Relaxed structures: P63/mmc MoS2(0001) on P21/c Ba3P14(011)

12 cells of MoS2(0001) on 1 of Ba3P14(011), with [11-20] along [100]; the film is strained by +3.0% and −0.7% in the plane and +0.0% along its normal. The learned potential PET-MAD placed the film on the substrate, for up to three pairs of terminations. DFT then relaxed up to 6 Å on each side of the interface, with the rest of the substrate held and the rest of the film rigid, and the same atoms of each slab alone.

The interface (18 Ba, 48 Mo, 84 P and 96 S atoms), relaxed in r2SCAN+rVV10:
246
Lattice="6.5364 0 0 -0.0787 16.3874 0 0 0 64" pbc="T T F"
P 4.071 11.385 7.554
P 2.618 12.715 8.362
Ba 1.802 9.456 9.025
P 5.427 11.335 9.265
P 5.768 13.468 9.649
P 3.735 14.065 9.753
P 0.5 6.123 10.092
P 2.545 6.594 10.59
P 2.622 12.314 10.647
P 4.075 10.745 10.906
P 5.818 7.809 10.993
Ba 1.182 15.764 11.029
P 5.298 1.695 11.468
P 0.719 9.046 12.028
P 6.01 5.808 12.055
Ba 3.244 4.07 12.572
P 2.201 7.535 12.554
Ba 6.396 12.137 12.62
P 4.102 0.326 12.695
P 0.238 2.201 12.954
P 5.551 15.292 13.334
P 0.911 6.112 13.627
P 0.51 0.304 14.201
Ba 5.051 8.326 14.365
P 3.471 12.188 14.366
P 2.025 13.774 14.419
P 3.746 1.392 14.584
P 5.771 1.986 14.992
P 2.464 10.351 15.124
P 3.962 5.451 15.472
P 0.439 10.898 15.592
P 0.8 13.013 16.072
Ba 4.478 15.013 16.326
P 2.562 6.705 16.534
P 3.739 11.548 16.546
Ba 1.822 3.24 16.753
P 5.5 5.24 17.007
P 5.862 7.355 17.487
P 2.339 12.802 17.608
P 3.837 7.902 17.956
P 0.529 16.267 18.087
P 2.633 0.473 18.495
P 4.275 4.479 18.661
P 2.829 6.065 18.713
Ba 1.25 9.927 18.714
P 5.869 1.562 18.878
P 5.333 12.089 19.421
P 0.733 2.911 19.816
P 6.058 16.008 20.058
P 2.271 1.482 20.415
Ba 6.458 6.084 20.498
Ba 3.15 14.278 20.498
P 4.108 10.687 20.581
P 0.243 12.548 20.939
P 5.646 9.258 21.181
P 1.046 0.08 21.576
P 0.51 10.607 22.119
Ba 5.13 2.242 22.283
P 3.55 6.104 22.283
P 2.104 7.689 22.336
P 3.746 11.695 22.502
P 5.771 12.289 22.91
P 2.543 4.266 23.041
P 3.962 15.754 23.389
P 0.517 4.813 23.51
P 0.879 6.929 23.99
Ba 4.557 8.928 24.243
P 2.64 0.621 24.451
P 3.818 5.464 24.463
Ba 1.822 13.543 24.671
P 5.5 15.543 24.925
P 5.94 1.271 25.404
P 2.417 6.717 25.525
P 3.915 1.818 25.873
P 0.608 10.183 26.005
P 2.633 10.776 26.413
Ba 1.328 3.843 26.632
P 4.275 14.782 26.578
P 2.829 16.368 26.631
P 5.872 11.868 26.819
P 5.418 6.029 27.286
P 0.73 13.259 27.699
P 6.17 9.962 28.055
P 2.296 11.857 28.307
Ba 3.171 8.117 28.43
Ba 6.427 16.363 28.352
P 4.195 4.636 28.477
P 0.347 6.475 28.791
P 5.723 3.18 29.054
P 1.124 10.47 29.533
P 0.663 4.507 29.912
P 3.62 15.961 29.888
P 2.221 1.45 30.047
Ba 5.125 12.702 30.148
P 3.902 5.646 30.415
P 5.938 6.259 30.793
P 2.612 14.514 31.216
P 0.639 0.698 31.469
P 0.498 14.901 31.472
P 3.991 16.002 32.051
P 2.492 1.493 32.212
Ba 5.329 3.314 32.307
S 2.31 5.365 34.904
S 5.576 5.37 34.916
S 0.667 8.112 34.873
S 3.931 8.111 34.873
S 2.289 10.857 34.878
S 5.557 10.858 34.875
S 0.646 13.586 34.923
S 3.914 13.591 34.915
S 0.684 2.642 34.975
S 3.947 2.635 35.016
S 2.261 16.31 34.978
S 5.543 16.322 34.974
Mo 0.682 6.294 36.431
Mo 3.932 6.293 36.432
Mo 2.297 9.019 36.41
Mo 5.565 9.016 36.408
Mo 0.652 11.741 36.432
Mo 3.921 11.742 36.428
Mo 0.703 0.814 36.518
Mo 3.976 0.798 36.524
Mo 2.307 3.573 36.497
Mo 5.591 3.56 36.506
Mo 2.274 14.462 36.477
Mo 5.547 14.468 36.472
S 0.689 2.665 38.046
S 3.951 2.663 38.045
S 2.308 5.424 37.997
S 5.578 5.426 37.99
S 0.665 8.132 37.957
S 3.933 8.132 37.956
S 2.29 10.836 37.964
S 5.556 10.833 37.961
S 0.642 13.546 38.004
S 3.915 13.548 37.999
S 2.261 16.278 38.048
S 5.537 16.279 38.049
S 0.704 0.793 41.104
S 3.972 0.793 41.104
S 2.325 3.524 41.104
S 5.593 3.524 41.104
S 0.678 6.255 41.104
S 3.946 6.255 41.104
S 2.299 8.987 41.104
S 5.567 8.987 41.104
S 0.652 11.718 41.104
S 3.92 11.718 41.104
S 2.273 14.449 41.104
S 5.541 14.449 41.104
Mo 0.694 2.624 42.651
Mo 3.962 2.624 42.651
Mo 2.315 5.355 42.651
Mo 5.583 5.355 42.651
Mo 0.668 8.086 42.651
Mo 3.936 8.086 42.651
Mo 2.289 10.818 42.651
Mo 5.557 10.818 42.651
Mo 0.642 13.549 42.651
Mo 3.91 13.549 42.651
Mo 2.263 16.28 42.651
Mo 5.531 16.28 42.651
S 0.704 0.793 44.199
S 3.973 0.793 44.199
S 2.325 3.524 44.199
S 5.594 3.524 44.199
S 0.678 6.255 44.199
S 3.946 6.255 44.199
S 2.299 8.987 44.199
S 5.567 8.987 44.199
S 0.652 11.718 44.199
S 3.92 11.718 44.199
S 2.273 14.449 44.199
S 5.541 14.449 44.199
S 0.693 2.619 47.304
S 3.961 2.619 47.304
S 2.314 5.35 47.304
S 5.582 5.35 47.304
S 0.667 8.082 47.304
S 3.935 8.082 47.304
S 2.288 10.813 47.304
S 5.556 10.813 47.304
S 0.641 13.544 47.304
S 3.909 13.544 47.304
S 2.262 16.275 47.304
S 5.53 16.275 47.304
Mo 0.703 0.787 48.851
Mo 3.971 0.787 48.851
Mo 2.324 3.519 48.851
Mo 5.592 3.519 48.851
Mo 0.676 6.25 48.851
Mo 3.945 6.25 48.851
Mo 2.297 8.981 48.851
Mo 5.566 8.981 48.851
Mo 0.65 11.712 48.851
Mo 3.918 11.712 48.851
Mo 2.271 14.444 48.851
Mo 5.54 14.444 48.851
S 0.693 2.619 50.398
S 3.962 2.619 50.398
S 2.314 5.35 50.398
S 5.583 5.35 50.398
S 0.667 8.082 50.398
S 3.935 8.082 50.398
S 2.288 10.813 50.398
S 5.556 10.813 50.398
S 0.641 13.544 50.398
S 3.909 13.544 50.398
S 2.262 16.275 50.398
S 5.53 16.275 50.398
S 0.705 0.799 53.444
S 3.973 0.799 53.444
S 2.326 3.53 53.444
S 5.594 3.53 53.444
S 0.679 6.261 53.444
S 3.947 6.261 53.444
S 2.3 8.992 53.444
S 5.568 8.992 53.444
S 0.653 11.724 53.444
S 3.921 11.724 53.444
S 2.274 14.455 53.444
S 5.542 14.455 53.444
Mo 0.695 2.631 54.99
Mo 3.963 2.631 54.99
Mo 2.316 5.363 54.99
Mo 5.584 5.363 54.99
Mo 0.669 8.094 54.99
Mo 3.937 8.094 54.99
Mo 2.29 10.825 54.99
Mo 5.558 10.825 54.99
Mo 0.643 13.556 54.99
Mo 3.911 13.556 54.99
Mo 2.264 16.288 54.99
Mo 5.532 16.288 54.99
S 0.704 0.8 56.537
S 3.973 0.8 56.537
S 2.325 3.531 56.537
S 5.594 3.531 56.537
S 0.678 6.262 56.537
S 3.946 6.262 56.537
S 2.299 8.993 56.537
S 5.567 8.993 56.537
S 0.652 11.725 56.537
S 3.92 11.725 56.537
S 2.273 14.456 56.537
S 5.541 14.456 56.537

The strained slab of P63/mmc MoS2(0001) alone (48 Mo and 96 S atoms), relaxed in r2SCAN+rVV10:
144
Lattice="6.5364 0 0 -0.0787 16.3874 0 0 0 35.84" pbc="T T F"
S 0.698 2.678 7.117
S 3.966 2.678 7.117
S 2.319 5.41 7.118
S 5.587 5.41 7.118
S 0.672 8.141 7.118
S 3.94 8.141 7.118
S 2.293 10.872 7.118
S 5.561 10.872 7.118
S 0.645 13.603 7.117
S 3.914 13.603 7.117
S 2.266 16.334 7.117
S 5.535 16.334 7.117
Mo 0.708 0.847 8.66
Mo 3.976 0.847 8.66
Mo 2.329 3.578 8.66
Mo 5.597 3.578 8.66
Mo 0.682 6.31 8.66
Mo 3.95 6.31 8.66
Mo 2.303 9.041 8.66
Mo 5.571 9.041 8.66
Mo 0.656 11.772 8.66
Mo 3.924 11.772 8.66
Mo 2.276 14.503 8.66
Mo 5.545 14.503 8.66
S 0.698 2.679 10.203
S 3.966 2.679 10.203
S 2.319 5.41 10.203
S 5.587 5.41 10.203
S 0.672 8.142 10.203
S 3.94 8.142 10.203
S 2.293 10.873 10.203
S 5.561 10.873 10.203
S 0.646 13.604 10.204
S 3.914 13.604 10.204
S 2.267 16.335 10.203
S 5.535 16.335 10.203
S 0.709 0.855 13.273
S 3.977 0.855 13.273
S 2.33 3.586 13.273
S 5.598 3.586 13.273
S 0.683 6.317 13.273
S 3.951 6.317 13.273
S 2.304 9.048 13.273
S 5.572 9.048 13.273
S 0.657 11.78 13.273
S 3.925 11.78 13.273
S 2.278 14.511 13.273
S 5.546 14.511 13.273
Mo 0.699 2.686 14.82
Mo 3.967 2.686 14.82
Mo 2.32 5.417 14.82
Mo 5.588 5.417 14.82
Mo 0.673 8.148 14.82
Mo 3.941 8.148 14.82
Mo 2.294 10.879 14.82
Mo 5.562 10.879 14.82
Mo 0.647 13.611 14.82
Mo 3.915 13.611 14.82
Mo 2.268 16.342 14.82
Mo 5.536 16.342 14.82
S 0.709 0.855 16.367
S 3.978 0.855 16.367
S 2.33 3.586 16.367
S 5.598 3.586 16.367
S 0.683 6.317 16.367
S 3.951 6.317 16.367
S 2.304 9.048 16.367
S 5.572 9.048 16.367
S 0.657 11.78 16.367
S 3.925 11.78 16.367
S 2.278 14.511 16.367
S 5.546 14.511 16.367
S 0.698 2.681 19.473
S 3.966 2.681 19.473
S 2.319 5.412 19.473
S 5.587 5.412 19.473
S 0.672 8.143 19.473
S 3.94 8.143 19.473
S 2.293 10.875 19.473
S 5.561 10.875 19.473
S 0.646 13.606 19.473
S 3.914 13.606 19.473
S 2.267 16.337 19.473
S 5.535 16.337 19.473
Mo 0.708 0.849 21.02
Mo 3.976 0.849 21.02
Mo 2.329 3.58 21.02
Mo 5.597 3.58 21.02
Mo 0.681 6.312 21.02
Mo 3.95 6.312 21.02
Mo 2.302 9.043 21.02
Mo 5.571 9.043 21.02
Mo 0.655 11.774 21.02
Mo 3.923 11.774 21.02
Mo 2.276 14.505 21.02
Mo 5.544 14.505 21.02
S 0.698 2.681 22.567
S 3.967 2.681 22.567
S 2.319 5.412 22.567
S 5.587 5.412 22.567
S 0.672 8.143 22.567
S 3.94 8.143 22.567
S 2.293 10.875 22.567
S 5.561 10.875 22.567
S 0.646 13.606 22.567
S 3.914 13.606 22.567
S 2.267 16.337 22.567
S 5.535 16.337 22.567
S 0.71 0.861 25.612
S 3.978 0.861 25.612
S 2.331 3.592 25.612
S 5.599 3.592 25.612
S 0.684 6.323 25.612
S 3.952 6.323 25.612
S 2.305 9.054 25.612
S 5.573 9.054 25.612
S 0.658 11.785 25.612
S 3.926 11.785 25.612
S 2.279 14.517 25.612
S 5.547 14.517 25.612
Mo 0.7 2.693 27.159
Mo 3.968 2.693 27.159
Mo 2.321 5.425 27.159
Mo 5.589 5.425 27.159
Mo 0.674 8.156 27.159
Mo 3.942 8.156 27.159
Mo 2.295 10.887 27.159
Mo 5.563 10.887 27.159
Mo 0.648 13.618 27.159
Mo 3.916 13.618 27.159
Mo 2.269 16.349 27.159
Mo 5.537 16.349 27.159
S 0.709 0.861 28.706
S 3.978 0.861 28.706
S 2.33 3.593 28.706
S 5.598 3.593 28.706
S 0.683 6.324 28.706
S 3.951 6.324 28.706
S 2.304 9.055 28.706
S 5.572 9.055 28.706
S 0.657 11.786 28.706
S 3.925 11.786 28.706
S 2.278 14.518 28.706
S 5.546 14.518 28.706
